Relaxed point defects in OsMg8Tl3F27N6H24 (R-3)

Each is one defect in a periodic cell, named by the atoms that it adds and removes. Nearby atoms may have rearranged, and its site needn't be the most stable one. Unless it was free, the lattice is the bulk crystal's, which may come from another functional.

One F vacancy (F26H24Mg8N6OsTl3, charge +1), loosely relaxed in r2SCAN:
68
Lattice="-5.01 2.8925 7.0075 -5.01 -2.8925 -7.0075 0 -5.7851 7.0075" pbc="T T T"
Tl -5.001 -2.852 -3.64
F -7.511 -1.447 -3.506
H -6.541 -1.008 -1.351
H -5.864 -5.207 -1.343
F -4.264 -4.393 -1.308
H -2.576 -2.473 -1.334
F -6.641 -2.865 -1.249
F -4.163 -1.529 -1.247
Mg -5.068 -2.898 -0.063
Os -10.003 -0.001 0.008
H -8.504 -2.315 0.348
H -2.776 -0.098 0.319
H -3.794 -6.341 0.382
H -3.332 -4.83 0.946
H -7.499 -3.481 1.046
F -3.42 -3.035 1.025
H -4.27 -0.445 1.028
F -5.957 -7.118 1.112
F -5.945 -4.295 1.145
F -8.193 0.008 1.124
N -3.369 -5.831 1.166
N -8.329 -2.887 1.186
F -0.867 -1.597 1.185
F -5.763 -1.397 1.158
N -3.354 0.005 1.163
H -3.954 -5.953 2.001
H -8.139 -2.277 1.989
H -2.886 -0.428 1.964
Mg -1.91 -2.967 2.178
Mg -6.619 0.026 2.346
Mg -6.735 -5.737 2.353
F -5.011 -5.797 3.439
F -2.481 -1.503 3.412
F -2.492 -4.308 3.526
Tl -5.006 -2.893 3.503
F -7.519 -1.477 3.479
F -7.53 -4.284 3.593
F -5.002 0.012 3.565
Mg -3.394 -5.81 4.659
Mg -3.278 -0.049 4.65
Mg -8.102 -2.819 4.826
H -7.126 -5.359 5.04
H -1.88 -3.503 5.012
H -6.057 0.167 5.004
N -6.658 -5.791 5.842
F -4.248 -4.389 5.847
F -9.147 -4.188 5.817
N -1.686 -2.899 5.819
N -6.643 0.045 5.838
F -1.818 -5.793 5.883
F -4.068 -1.49 5.86
F -4.056 1.331 5.89
H -5.742 -5.341 5.976
F -6.592 -2.751 5.979
H -2.51 -2.3 5.967
H -6.679 -0.955 6.059
H -6.217 0.554 6.622
H -7.237 -5.687 6.686
H -1.512 -3.477 6.652
Mg -4.944 -2.887 7.067
F -5.848 -4.256 8.252
H -7.436 -3.313 8.338
F -3.371 -2.921 8.253
F -5.748 -1.393 8.313
H -3.472 -4.778 8.357
H -4.146 -0.583 8.351
F -7.51 -4.337 10.511
Tl -5.009 -2.932 10.644

One F vacancy (F26H24Mg8N6OsTl3, charge -1), loosely relaxed in r2SCAN:
68
Lattice="-5.01 2.8925 7.0075 -5.01 -2.8925 -7.0075 0 -5.7851 7.0075" pbc="T T T"
Tl -5.103 -2.736 -3.955
H -2.578 -2.508 -1.457
H -6.621 -1.049 -1.359
H -5.817 -5.237 -1.181
F -4.163 -4.31 -1.165
F -6.606 -2.902 -1.216
F -4.178 -1.471 -1.205
Mg -4.997 -2.888 -0.06
Os -5.133 -8.455 0.115
H -8.606 -2.322 0.225
H -2.834 -0.041 0.349
H -3.694 -6.186 0.377
H -3.223 -4.696 1.019
H -7.53 -3.408 0.952
H -4.343 -0.445 1.004
N -8.379 -2.852 1.097
F -0.978 -1.541 1.077
F -5.807 -1.396 1.12
F -8.194 0.143 1.087
N -3.29 -5.706 1.195
F -5.933 -4.296 1.156
F -3.345 -2.967 1.158
N -3.431 -0.008 1.189
H -8.212 -2.218 1.884
H -2.973 -0.522 1.946
H -3.905 -5.853 2
Mg -6.762 -5.71 2.33
Mg -6.633 0.062 2.338
Mg -1.647 -2.974 2.35
F -5.037 -5.754 3.415
F -2.493 -1.486 3.39
F -7.506 -1.431 3.394
F -2.487 -7.196 3.511
Tl -5.017 -2.88 3.503
F -5.001 -0.05 3.512
F -7.53 -4.327 3.561
F -2.516 -4.342 3.569
Mg -8.359 -2.763 4.635
Mg -3.216 -0.163 4.637
Mg -3.428 -5.806 4.664
H -7.121 -5.359 5.003
H -6.007 0.135 5.026
H -1.799 -3.473 5.101
N -6.717 -5.826 5.82
F -4.324 -4.415 5.837
F -6.659 -2.76 5.812
F -4.071 -1.601 5.8
N -6.667 0.014 5.803
F -4.007 1.136 5.755
F -9.031 -4.118 5.944
F -1.926 -5.812 5.956
H -5.797 -5.405 6.001
N -1.538 -3.039 5.987
H -6.739 -0.992 6.001
H -2.361 -2.589 6.382
H -7.335 -5.688 6.634
H -6.321 0.521 6.631
H -1.114 -3.858 6.726
Mg -5.006 -2.897 7.007
F -5.851 -4.266 8.208
F -3.35 -2.923 8.181
F -5.783 -1.435 8.172
H -4.157 -0.579 8.321
H -7.376 -3.212 8.392
H -3.554 -4.815 8.468
F -2.49 -4.341 10.443
F -4.999 -0.033 10.495
Tl -4.98 -2.94 10.953

One N vacancy (F27H24Mg8N5OsTl3, charge -3), loosely relaxed in r2SCAN:
68
Lattice="-5.01 2.8925 7.0075 -5.01 -2.8925 -7.0075 0 -5.7851 7.0075" pbc="T T T"
Tl -4.954 -2.867 -3.791
F -7.391 -1.476 -3.548
H -5.919 -5.164 -1.445
H -6.472 -0.928 -1.381
F -4.259 -4.36 -1.256
H -2.593 -2.45 -1.343
F -4.166 -1.573 -1.315
F -6.657 -2.849 -1.192
Mg -4.964 -2.936 -0.062
H -2.806 -0.084 0.135
H -8.46 -2.308 0.32
H -3.461 -5.685 0.492
H -4.271 -0.417 0.891
F -6.089 -7.145 1.004
H -7.497 -3.478 1.048
F -8.136 -0.112 1.037
N -3.34 -0.01 1.019
H -3.067 -5.571 1.118
F -5.972 -4.277 1.114
F -3.369 -2.945 1.141
F -0.939 -1.62 1.074
F -5.744 -1.411 1.078
N -8.331 -2.888 1.158
H -2.871 -0.512 1.783
H -8.187 -2.294 1.981
Mg -6.693 -5.733 2.336
Mg -6.579 -0.011 2.291
Mg -1.782 -3.113 2.356
H -4.13 -6.95 2.482
H -1.885 -5.409 2.635
F -2.546 -1.416 3.347
F -7.577 -1.505 3.392
F -7.601 -4.289 3.5
F -0.104 -3.071 3.507
Tl -5.104 -2.828 3.55
F -4.917 -0.043 3.496
F -5.26 -5.394 3.641
F -7.22 1.109 3.715
Mg -3.334 -5.936 3.834
F -2.891 -3.941 3.835
Mg -3.237 -0.027 4.59
Mg -8.43 -2.875 4.652
H -7.127 -5.311 5.008
H -2.092 -3.399 5.104
H -6.084 0.098 5.107
F -1.777 -5.775 5.829
N -6.633 -5.719 5.804
F -6.712 -2.774 5.787
F -4.084 -1.441 5.823
H -5.719 -5.227 5.898
F -9.141 -4.235 5.875
N -1.716 -2.818 5.871
N -6.721 -0.036 5.893
F -4.03 1.306 5.901
F -4.379 -4.271 5.975
H -6.873 -1.041 6.035
H -2.479 -2.194 6.147
H -7.202 -5.623 6.655
H -1.44 -3.408 6.669
H -6.328 0.386 6.747
Os -5.009 2.88 6.988
Mg -5.092 -2.879 7.058
F -5.673 -1.311 8.051
F -5.788 -4.367 8.212
F -3.383 -2.889 8.223
H -3.429 -4.802 8.254
H -4.166 -0.572 8.278
Tl -5.094 -2.935 10.579

One N vacancy (F27H24Mg8N5OsTl3, charge +1), loosely relaxed in r2SCAN:
68
Lattice="-5.01 2.8925 7.0075 -5.01 -2.8925 -7.0075 0 -5.7851 7.0075" pbc="T T T"
Os -5.015 -2.89 -6.951
Tl -4.963 -2.776 -3.726
F -7.488 -1.479 -3.491
H -6.104 -5.189 -1.506
H -6.553 -1.01 -1.365
H -2.56 -2.526 -1.326
F -6.656 -2.933 -1.243
F -4.125 -1.656 -1.145
F -4.221 -4.655 -0.917
H -4.28 -5.786 -0.644
Mg -5.176 -2.892 -0.01
H -8.521 -2.395 0.308
H -2.759 -0.102 0.336
H -4.259 -0.423 1.043
F -5.922 -7.079 1.087
H -7.492 -3.499 1.077
F -0.877 -1.636 1.099
F -8.187 0.015 1.119
H -2.884 -5.696 1.206
F -5.917 -4.284 1.186
F -3.285 -3.362 1.18
N -8.334 -2.918 1.176
F -5.728 -1.427 1.183
N -3.332 -0.002 1.186
H -3.266 -4.335 1.257
H -3.554 -5.686 1.559
H -8.184 -2.255 1.941
H -2.875 -0.461 1.98
Mg -6.607 0.078 2.34
Mg -6.689 -5.778 2.371
Mg -1.47 -2.962 2.495
F -2.479 -1.499 3.422
F -7.472 -1.411 3.44
F -5.006 -5.809 3.484
F -7.494 1.427 3.545
F -7.481 -4.387 3.575
F -2.457 -4.345 3.58
F -9.905 -2.873 3.635
Tl -4.975 -2.914 3.613
F -4.991 -0.004 3.571
Mg -8.153 -2.854 4.527
Mg -3.393 -5.864 4.646
Mg -3.295 -0.045 4.646
H -7.081 -5.341 5.044
H -6.05 0.123 5.014
H -2.034 -3.601 5.082
N -1.835 -2.917 5.821
F -6.664 -2.811 5.849
N -6.642 -0.046 5.835
N -6.652 -5.799 5.854
F -1.819 -5.828 5.926
F -4.251 -4.427 5.855
F -4.131 -1.506 5.865
F -4.065 1.323 5.942
H -5.729 -5.366 6.007
H -2.686 -2.355 5.977
H -6.699 -1.063 5.974
F -9.121 -3.999 6.108
H -7.237 -5.689 6.694
H -1.566 -3.398 6.69
H -6.22 0.394 6.664
Mg -5.018 -2.931 7.089
F -5.798 -4.316 8.236
F -3.359 -2.934 8.252
F -5.766 -1.465 8.289
H -3.443 -4.786 8.392
H -4.129 -0.633 8.37
Tl -5.016 -2.987 10.654

One N vacancy (F27H24Mg8N5OsTl3, charge -1), loosely relaxed in r2SCAN:
68
Lattice="-5.01 2.8925 7.0075 -5.01 -2.8925 -7.0075 0 -5.7851 7.0075" pbc="T T T"
Tl -5.003 -2.889 -3.65
H -5.846 -5.181 -1.298
F -4.24 -4.295 -1.259
H -2.585 -2.473 -1.341
H -6.53 -0.965 -1.348
F -6.62 -2.832 -1.203
F -4.146 -1.497 -1.217
Mg -4.963 -2.91 0.009
H -2.817 -0.122 0.326
H -2.837 -5.179 0.424
H -8.442 -2.303 0.355
H -7.472 -3.49 1.041
F -6.15 -7.212 1.063
F -0.884 -1.574 1.125
H -4.299 -0.457 1.052
F -8.178 -0.138 1.064
H -2.874 -5.121 1.161
F -5.926 -4.3 1.152
N -8.298 -2.896 1.179
F -3.351 -2.795 1.192
F -5.769 -1.4 1.161
N -3.384 -0.006 1.173
H -4.06 -6.871 1.341
H -3.889 -6.497 1.955
H -8.132 -2.3 1.996
H -2.911 -0.454 1.964
Mg -6.699 -5.763 2.341
Mg -1.696 -2.961 2.32
Mg -6.639 0.071 2.326
F -7.524 -1.43 3.447
F -7.53 -4.328 3.536
Tl -5.002 -2.899 3.472
F -0.012 -2.874 3.499
F -2.481 -1.427 3.462
F -5.104 -5.738 3.569
F -2.503 -4.325 3.552
F -5.009 0.008 3.571
F -7.479 1.43 3.557
Mg -3.41 -5.802 4.617
Mg -8.359 -2.842 4.678
Mg -3.273 -0.021 4.657
H -7.1 -5.311 5.013
H -1.812 -3.461 5.009
H -6.068 0.149 5.028
N -6.656 -5.746 5.827
F -9.139 -4.231 5.834
N -1.67 -2.874 5.836
F -6.617 -2.787 5.754
N -6.676 -0.002 5.841
F -1.836 -5.78 5.877
F -4.236 -4.364 5.852
F -4.069 -1.475 5.851
F -4.038 1.355 5.878
H -5.742 -5.299 5.967
H -2.506 -2.289 5.962
H -6.769 -1.015 5.986
H -7.248 -5.626 6.659
H -1.53 -3.471 6.664
H -6.267 0.441 6.673
Os -0.009 -5.777 6.985
Mg -5.03 -2.89 7.035
F -5.807 -4.313 8.203
F -3.385 -2.916 8.229
F -5.664 -1.389 8.217
H -4.127 -0.582 8.328
H -3.494 -4.789 8.357
F -2.509 -4.336 10.513
Tl -5.021 -2.879 10.6

One N vacancy (F27H24Mg8N5OsTl3, charge -2, atomic moments summing to 1 μB), loosely relaxed in r2SCAN:
68
Lattice="-5.01 2.8925 7.0075 -5.01 -2.8925 -7.0075 0 -5.7851 7.0075" pbc="T T T"
Tl -4.98 -2.902 -3.663
H -6.36 -0.925 -1.476
H -5.912 -5.076 -1.361
F -4.27 -4.296 -1.269
H -2.607 -2.423 -1.344
F -4.182 -1.527 -1.271
F -6.669 -2.794 -1.16
Os -5.071 -8.514 0.022
Mg -4.937 -2.914 -0.001
H -2.831 -0.092 0.141
H -8.475 -2.27 0.437
H -3.638 -5.687 0.749
H -4.101 -7.749 0.976
F -6.212 -7.103 1.005
H -7.509 -3.512 1.007
H -4.221 -0.485 0.997
N -3.329 0.03 1.033
F -5.956 -4.276 1.146
F -3.287 -2.913 1.122
F -0.893 -1.482 1.111
F -7.777 -0.47 1.059
N -8.339 -2.939 1.198
F -5.522 -1.469 1.242
H -3.18 -5.703 1.353
H -2.787 -0.345 1.817
H -8.153 -2.398 2.049
Mg -1.743 -2.924 2.335
Mg -6.743 -5.712 2.361
Mg -6.511 -0.039 2.359
H -1.996 -5.675 2.739
F -5.023 -5.791 3.389
F -2.512 -1.29 3.397
F -7.442 -7.22 3.494
F -0.052 -2.856 3.463
F -7.494 -1.577 3.484
F -7.484 -4.305 3.577
Tl -5.045 -2.892 3.564
F -4.996 0.046 3.632
F -7.661 0.994 3.56
F -2.722 -3.882 3.754
Mg -3.229 -5.859 4.196
Mg -8.392 -2.855 4.692
Mg -3.279 0.079 4.664
H -2.04 -3.286 5.049
H -7.159 -5.322 5.073
H -6.094 0.089 5.077
F -1.904 -5.857 5.643
N -6.584 -5.751 5.802
F -9.349 -4.143 5.78
H -5.704 -5.211 5.893
F -4.337 -4.245 5.872
F -6.742 -2.781 5.884
N -1.753 -2.709 5.858
F -4.137 -1.356 5.856
N -6.73 -0.008 5.874
H -6.89 -1.008 6.047
F -4.134 1.504 5.956
H -2.538 -2.081 6.055
H -7.094 -5.801 6.71
H -1.579 -3.295 6.678
H -6.315 0.412 6.71
Mg -5.107 -2.87 7.06
F -5.739 -1.318 8.146
H -3.5 -4.757 8.181
F -5.717 -4.385 8.225
F -3.408 -2.853 8.2
H -4.168 -0.628 8.306
Tl -5.128 -2.855 10.475

One Mg vacancy (F27H24Mg7N6OsTl3, charge -2), loosely relaxed in r2SCAN:
68
Lattice="-5.01 2.8925 7.0075 -5.01 -2.8925 -7.0075 0 -5.7851 7.0075" pbc="T T T"
Tl -5.18 -2.612 -3.79
F -5.045 -5.734 -3.486
H -6.667 -0.996 -1.552
H -2.578 -2.488 -1.368
H -5.949 -5.067 -1.225
F -4.219 -4.239 -1.219
F -6.628 -2.863 -1.229
F -4.084 -1.458 -1.209
Mg -4.968 -2.785 -0.062
Os -9.957 -0.048 -0.04
H -3.857 -6.186 0.395
H -8.438 -2.526 0.379
H -2.699 -0.085 0.374
F -5.868 -7.206 0.975
H -3.317 -4.724 1.02
H -4.227 -0.292 1.034
F -5.796 -4.086 1.059
F -3.277 -2.939 1.13
F -0.822 -1.654 1.083
F -5.705 -1.306 1.11
F -8.157 -0.065 1.066
N -3.446 -5.725 1.216
H -7.363 -3.606 1.161
N -8.248 -3.058 1.238
N -3.294 0.108 1.186
H -4.091 -5.814 2.023
H -8.162 -2.409 2.026
H -2.898 -0.329 2.023
Mg -6.638 0.017 2.34
Mg -1.654 -2.961 2.368
Tl -5.162 -3.15 3.377
F -2.516 -1.502 3.438
F -7.55 -1.41 3.431
F -4.814 -5.795 3.532
F -7.463 1.435 3.496
F -2.434 -4.321 3.601
F -5.052 -0.056 3.568
F -2.621 1.224 3.627
F -7.611 -4.174 3.709
Mg -3.267 -5.801 4.657
Mg -8.436 -2.734 4.681
Mg -3.341 -0.189 4.689
H -7.071 -5.257 4.868
H -6.064 0.14 4.993
H -1.784 -3.474 5.157
N -6.685 -5.781 5.677
F -4.279 -4.425 5.846
F -4.152 -1.567 5.846
N -6.668 -0.012 5.809
F -1.769 -5.818 5.895
H -5.731 -5.436 5.851
F -9.174 -4.15 5.924
F -6.761 -2.75 5.878
N -1.682 -2.854 5.965
H -6.764 -1.025 5.956
F -4.06 1.159 5.968
H -2.572 -2.366 6.112
H -7.261 -5.649 6.517
H -6.257 0.422 6.647
H -1.437 -3.39 6.828
Mg -5.117 -2.936 6.983
F -3.591 -3.01 8.131
F -5.973 -4.298 8.173
F -5.84 -1.475 8.212
H -3.336 -4.642 8.313
H -7.551 -3.268 8.427
H -4.022 -0.802 8.41
Tl -4.679 -2.932 10.542

One Os vacancy (F27H24Mg8N6Tl3, charge -2), loosely relaxed in r2SCAN:
68
Lattice="-5.01 2.8925 7.0075 -5.01 -2.8925 -7.0075 0 -5.7851 7.0075" pbc="T T T"
Tl -5.005 -2.894 -3.973
H -5.8 -5.276 -1.322
H -2.547 -2.387 -1.325
H -6.675 -1.015 -1.327
F -4.21 -4.297 -1.219
F -6.621 -2.883 -1.219
F -4.192 -1.501 -1.219
Mg -5.008 -2.894 -0.045
H -3.721 -6.399 0.216
H -8.686 -2.255 0.218
H -2.612 -0.03 0.216
H -3.305 -4.898 0.914
H -7.594 -3.365 0.914
H -4.122 -0.416 0.912
N -3.377 -5.91 1.072
F -5.984 -4.223 1.147
F -3.368 -3.075 1.148
N -8.434 -2.798 1.074
F -5.669 -1.382 1.146
N -3.21 0.027 1.071
F -5.956 -7.011 1.232
F -0.969 -1.654 1.233
F -8.101 -0.016 1.234
H -4.037 -6.072 1.836
H -8.246 -2.146 1.838
H -2.742 -0.461 1.838
Mg -6.779 -5.702 2.372
Mg -1.689 -3.022 2.374
Mg -6.555 0.045 2.374
F -5.043 -5.748 3.446
F -2.518 -1.497 3.449
F -7.461 -1.435 3.449
F -10.017 -2.892 3.501
Tl -5.008 -2.894 3.5
F -7.513 1.446 3.501
F -2.501 1.445 3.5
F -2.554 -4.351 3.551
F -7.496 -4.29 3.552
F -4.972 -0.041 3.552
Mg -3.462 -5.831 4.626
Mg -8.325 -2.764 4.626
Mg -3.238 -0.084 4.627
H -7.275 -5.323 5.162
H -1.77 -3.639 5.161
H -5.978 0.284 5.162
F -1.915 -5.772 5.767
F -9.045 -4.132 5.768
F -4.06 1.225 5.768
N -6.805 -5.813 5.926
F -4.347 -4.404 5.853
N -1.581 -2.989 5.928
F -6.646 -2.711 5.853
F -4.031 -1.565 5.853
N -6.637 0.123 5.927
H -5.893 -5.369 6.085
H -2.421 -2.422 6.088
H -6.709 -0.888 6.087
H -7.401 -5.76 6.781
H -1.33 -3.535 6.783
H -6.291 0.613 6.783
Mg -5.008 -2.893 7.046
F -5.824 -4.287 8.218
F -3.394 -2.903 8.218
F -5.806 -1.49 8.219
H -3.338 -4.77 8.321
H -7.468 -3.399 8.326
H -4.214 -0.511 8.326
Tl -5.005 -2.895 10.969

One H vacancy (F27H23Mg8N6OsTl3, charge -1), loosely relaxed in r2SCAN:
68
Lattice="-5.01 2.8925 7.0075 -5.01 -2.8925 -7.0075 0 -5.7851 7.0075" pbc="T T T"
Tl -4.965 -2.804 -3.724
H -5.86 -5.16 -1.355
H -2.581 -2.5 -1.351
H -6.56 -0.971 -1.345
F -4.236 -4.307 -1.246
F -6.627 -2.827 -1.223
F -4.134 -1.503 -1.232
Mg -4.98 -2.894 -0.029
H -8.513 -2.325 0.335
H -2.784 -0.127 0.289
H -3.849 -6.251 0.552
H -7.492 -3.469 1.031
H -4.267 -0.445 1.016
F -6.045 -7.164 1.07
F -5.964 -4.257 1.138
F -0.875 -1.599 1.108
F -5.755 -1.401 1.143
F -8.183 -0.035 1.096
N -3.344 -0.013 1.143
H -3.383 -4.829 1.169
N -8.336 -2.895 1.169
F -3.336 -2.875 1.163
N -3.454 -5.818 1.38
H -2.882 -0.472 1.934
H -8.178 -2.289 1.981
Mg -6.68 -5.746 2.335
Mg -1.676 -2.958 2.337
Mg -6.602 0.026 2.337
F -7.51 -1.452 3.43
F -2.478 -1.435 3.436
F -7.535 -4.326 3.535
Tl -4.996 -2.936 3.48
F -5.171 -5.776 3.634
F -2.463 -4.3 3.599
F -4.991 -0.028 3.567
F -7.444 1.36 3.575
Mg -3.404 -5.827 4.538
Mg -3.263 -0.035 4.637
Mg -8.355 -2.829 4.669
H -7.106 -5.309 5.024
H -1.837 -3.476 5.026
H -6.06 0.1 5.041
N -6.667 -5.751 5.837
F -4.233 -4.374 5.836
F -9.162 -4.243 5.799
N -1.664 -2.865 5.832
F -6.642 -2.806 5.793
F -4.071 -1.486 5.847
N -6.678 -0.036 5.847
F -1.822 -5.809 5.859
F -4.054 1.331 5.873
H -5.741 -5.324 5.961
H -2.503 -2.292 5.984
H -6.782 -1.047 6.01
H -7.246 -5.618 6.675
H -1.476 -3.437 6.667
H -6.277 0.416 6.678
Mg -5.017 -2.906 7.017
F -5.769 -4.34 8.213
F -3.37 -2.917 8.212
F -5.752 -1.45 8.21
H -3.446 -4.796 8.339
H -4.14 -0.604 8.343
H -7.51 -3.267 8.436
F -2.523 -4.344 10.484
F -5.006 0.009 10.49
Tl -5 -2.895 10.601
Os -5.006 -2.891 13.987

One Tl vacancy (F27H24Mg8N6OsTl2, charge -1), loosely relaxed in r2SCAN:
68
Lattice="-5.01 2.8925 7.0075 -5.01 -2.8925 -7.0075 0 -5.7851 7.0075" pbc="T T T"
Tl -5.007 -2.901 -3.639
H -5.893 -5.185 -1.379
H -2.583 -2.512 -1.368
H -6.552 -0.984 -1.372
F -4.241 -4.328 -1.226
F -6.633 -2.842 -1.227
F -4.151 -1.513 -1.225
Mg -5.009 -2.894 0.027
Os -10.01 -0.002 -0.007
H -3.746 -6.191 0.345
H -8.503 -2.351 0.34
H -2.794 -0.133 0.342
H -3.26 -4.735 1.04
H -7.473 -3.485 1.044
H -4.292 -0.459 1.041
F -5.959 -7.108 1.093
F -5.948 -4.306 1.123
F -3.314 -3.002 1.121
F -0.884 -1.606 1.096
F -5.762 -1.375 1.125
F -8.183 0.037 1.097
N -3.348 -5.751 1.184
N -8.313 -2.905 1.184
N -3.369 -0.026 1.186
H -3.966 -5.9 1.991
H -8.136 -2.286 1.984
H -2.924 -0.498 1.982
Mg -6.715 -5.713 2.357
Mg -1.715 -2.962 2.354
Mg -6.596 -0.005 2.357
F -5.012 -5.821 3.426
F -7.541 -1.426 3.429
F -2.474 -1.433 3.426
F -7.543 -4.355 3.567
F -2.476 -4.36 3.565
F -5.006 0.033 3.566
Mg -3.423 -5.781 4.636
Mg -8.299 -2.826 4.639
Mg -3.305 -0.074 4.636
H -7.094 -5.305 5.006
H -1.887 -3.492 5.005
H -6.058 0.117 5.001
N -6.653 -5.763 5.812
N -1.703 -2.881 5.81
N -6.671 -0.033 5.811
F -1.836 -5.821 5.901
F -4.257 -4.413 5.868
F -9.134 -4.178 5.898
F -6.702 -2.783 5.874
F -4.068 -1.481 5.871
F -4.059 1.32 5.9
H -5.729 -5.328 5.951
H -2.538 -2.297 5.958
H -6.754 -1.05 5.956
H -1.516 -3.444 6.649
H -6.269 0.409 6.647
H -7.229 -5.639 6.653
Mg -5.008 -2.894 6.968
F -5.866 -4.274 8.22
F -3.385 -2.943 8.222
F -5.777 -1.46 8.22
H -3.471 -4.809 8.389
H -7.438 -3.277 8.368
H -4.12 -0.605 8.377
F -7.513 -4.339 10.505
F -2.504 -4.34 10.504
F -5.008 0 10.505
Tl -5.009 -2.884 10.636

One interstitial F atom (F28H24Mg8N6OsTl3, charge -1), loosely relaxed in r2SCAN:
70
Lattice="-5.01 2.8925 7.0075 -5.01 -2.8925 -7.0075 0 -5.7851 7.0075" pbc="T T T"
Tl -5.038 -2.823 -3.629
F -7.326 -1.543 -3.351
H -5.772 -5.202 -1.637
H -2.591 -2.561 -1.372
F -4.183 -4.324 -1.251
H -6.523 -0.957 -1.346
F -4.204 -1.517 -1.204
F -6.648 -2.922 -1.145
Os -5.024 -8.635 0.001
Mg -5.021 -2.951 -0.002
H -3.79 -6.157 0.346
H -8.673 -2.076 0.428
H -2.819 -0.182 0.378
H -8.057 -3.606 0.783
H -3.267 -4.726 1.036
F -3.29 -2.965 1.105
F -0.924 -1.54 1.097
H -4.288 -0.627 1.055
F -8.236 0.101 1.11
F -5.996 -7.153 1.159
N -3.358 -5.738 1.175
N -8.311 -2.672 1.178
F -5.822 -1.406 1.166
N -3.391 -0.166 1.227
F -5.686 -4.302 1.264
H -7.478 -2.234 1.566
H -9.018 -2.785 1.911
H -3.962 -5.884 1.992
H -2.914 -0.668 1.978
Mg -6.88 -5.739 2.218
Mg -1.661 -2.971 2.299
Mg -6.634 0.097 2.354
F -9.943 -2.868 3.411
F -2.533 -7.202 3.522
F -5.022 -5.793 3.479
F -7.537 -4.337 3.516
F -2.573 -4.328 3.511
Tl -5.018 -2.902 3.545
F -2.465 -1.503 3.458
F -7.432 -1.384 3.477
F -4.999 0.1 3.508
Mg -8.262 -2.802 4.627
Mg -3.434 -5.805 4.678
Mg -3.279 -0.052 4.682
H -2.045 -3.257 4.843
H -7.066 -5.316 4.993
H -6.054 0.127 4.999
N -1.467 -2.994 5.642
F -4.318 -1.401 5.665
N -6.643 -5.739 5.825
F -6.656 -2.797 5.831
N -6.662 -0.035 5.809
F -4.072 1.415 5.841
F -4.207 -4.37 5.905
F -9.023 -4.207 5.897
F -1.885 -5.869 5.95
H -5.739 -5.281 5.998
H -0.995 -3.83 6.001
H -6.69 -1.054 5.967
H -2.079 -2.585 6.397
H -7.248 -5.589 6.64
H -6.273 0.435 6.632
Mg -4.83 -2.849 7.139
F -2.894 -2.146 7.466
F -6.007 -4.28 8.13
F -5.769 -1.459 8.226
H -7.444 -3.28 8.303
H -3.563 -4.969 8.538
F -3.79 -3.542 8.936
Tl -5.136 -2.837 10.779

One interstitial N atom (F27H24Mg8N7OsTl3, charge +1), loosely relaxed in r2SCAN:
70
Lattice="-5.01 2.8925 7.0075 -5.01 -2.8925 -7.0075 0 -5.7851 7.0075" pbc="T T T"
F -5.032 -5.723 -3.525
Tl -5.027 -2.933 -3.323
H -6.356 -0.88 -1.658
H -5.974 -5.156 -1.359
H -2.583 -2.482 -1.332
F -4.272 -4.374 -1.182
F -4.137 -1.524 -1.211
F -6.666 -2.814 -1.147
Mg -4.982 -2.925 0.059
H -3.771 -5.982 0.292
H -2.946 -0.094 0.293
H -8.437 -2.333 0.407
F -7.42 -0.609 0.934
F -6.283 -7.144 0.985
H -7.505 -3.55 1.045
H -3.132 -4.683 1.097
F -3.238 -3.028 1.135
F -1.001 -1.403 1.061
N -3.317 -5.698 1.159
F -5.926 -4.357 1.172
N -8.329 -2.957 1.206
H -4.259 -0.55 1.217
N -3.403 0.038 1.193
N -9.065 0.415 1.237
F -5.396 -1.581 1.425
H -3.946 -5.864 1.954
H -8.143 -2.375 2.028
H -2.801 -0.284 1.952
Mg -6.787 -5.734 2.373
Mg -1.697 -2.916 2.386
Mg -6.513 0.006 2.456
F -5.01 -5.867 3.375
F -7.521 -7.212 3.535
F -2.505 -4.349 3.542
F -7.516 -1.437 3.514
F -2.502 -1.407 3.464
F -7.505 1.42 3.505
F -7.586 -4.321 3.561
Tl -5 -2.927 3.551
F -4.97 0.078 3.655
Mg -3.399 -5.831 4.599
Mg -8.383 -2.83 4.631
Mg -3.279 0.016 4.681
H -7.12 -5.227 5.014
H -1.962 -3.45 4.992
H -6.048 0.133 5.065
N -6.534 -5.722 5.69
F -1.797 -5.812 5.802
H -5.648 -5.212 5.8
F -4.198 -4.36 5.848
F -9.438 -4.245 5.832
N -1.823 -2.804 5.777
H -2.642 -2.186 5.841
N -6.699 -0.069 5.83
F -6.761 -2.841 5.87
F -4.152 -1.391 5.866
H -6.835 -1.086 5.884
F -4.23 1.565 5.984
H -6.981 -5.836 6.626
H -1.756 -3.33 6.652
H -6.307 0.252 6.715
Mg -5.044 -2.859 7.003
Os -0.13 -5.675 7.053
F -5.864 -4.23 8.249
F -3.443 -2.884 8.234
F -5.787 -1.376 8.204
H -3.605 -4.751 8.317
H -7.451 -3.332 8.288
H -4.159 -0.638 8.338
Tl -5.05 -2.868 10.443
